Relaxed surfaces of Co2Fe4TeSe5 (Pmm2)

Miller indices refer to the conventional cell with roughly a = 4.0 Å, b = 11.5 Å, c = 6.0 Å. A slab's termination, or an adsorbate's site, needn't be the most stable one. Unless it was free, the lattice is the bulk crystal's, which may come from another functional.

A (110) slab (12 Co, 24 Fe, 30 Se and 6 Te atoms), relaxed in r2SCAN:
72
Lattice="12.2898 0 0 0 12.0098 0 0 0 25.3496" pbc="T T F"
Te 5.358 7.461 6.997
Se 11.519 4.692 7.235
Fe 1.065 5.795 7.936
Fe 7.28 6.251 7.931
Se 8.619 1.524 8.248
Se 2.46 10.583 8.258
Se 3.037 4.591 8.372
Se 9.192 7.53 8.378
Co 10.827 5.993 8.975
Co 4.719 6.075 8.952
Co 10.558 0.737 9.317
Co 4.39 11.331 9.4
Se 6.608 4.632 9.638
Se 0.419 7.463 9.619
Se 0.29 1.837 9.725
Se 6.48 10.294 9.707
Fe 7.019 2.105 9.921
Fe 0.771 9.987 9.861
Fe 1.963 0.185 9.969
Fe 8.19 11.909 9.992
Fe 2.239 5.87 10.238
Fe 8.409 6.245 10.248
Te 4.12 1.649 10.633
Se 10.264 10.653 10.577
Se 10.12 4.614 10.82
Te 3.99 7.728 10.792
Fe 11.951 0.198 11.346
Fe 5.892 11.907 11.371
Fe 11.956 6.043 11.459
Fe 5.848 6.052 11.47
Se 1.489 10.706 12.049
Se 7.762 1.352 12.087
Se 1.5 4.578 12.111
Se 7.664 7.534 12.118
Co 3.295 0.174 12.675
Co 9.44 5.928 12.675
Co 3.295 6.159 12.675
Co 9.44 11.633 12.675
Se 5.091 4.578 13.238
Se 11.216 7.534 13.231
Se 11.119 1.352 13.263
Se 5.102 10.706 13.301
Fe 6.925 6.043 13.89
Fe 0.743 6.052 13.88
Fe 6.929 0.198 14.004
Fe 0.699 11.907 13.978
Se 8.761 4.614 14.529
Te 2.601 7.728 14.558
Te 2.47 1.649 14.717
Se 8.616 10.653 14.772
Fe 4.352 5.87 15.111
Fe 10.472 6.245 15.101
Fe 4.628 0.185 15.381
Fe 11.862 2.105 15.429
Fe 10.69 11.909 15.357
Fe 5.82 9.987 15.488
Se 6.301 1.837 15.625
Se 0.111 10.294 15.643
Se 12.272 4.632 15.712
Se 6.172 7.463 15.731
Co 2.201 11.331 15.95
Co 8.322 0.737 16.032
Co 8.053 5.993 16.374
Co 1.872 6.075 16.398
Se 3.554 4.591 16.978
Se 9.689 7.53 16.972
Se 10.262 1.524 17.102
Se 4.131 10.583 17.092
Fe 5.526 5.795 17.414
Fe 11.6 6.251 17.419
Se 7.362 4.692 18.114
Te 1.233 7.461 18.352
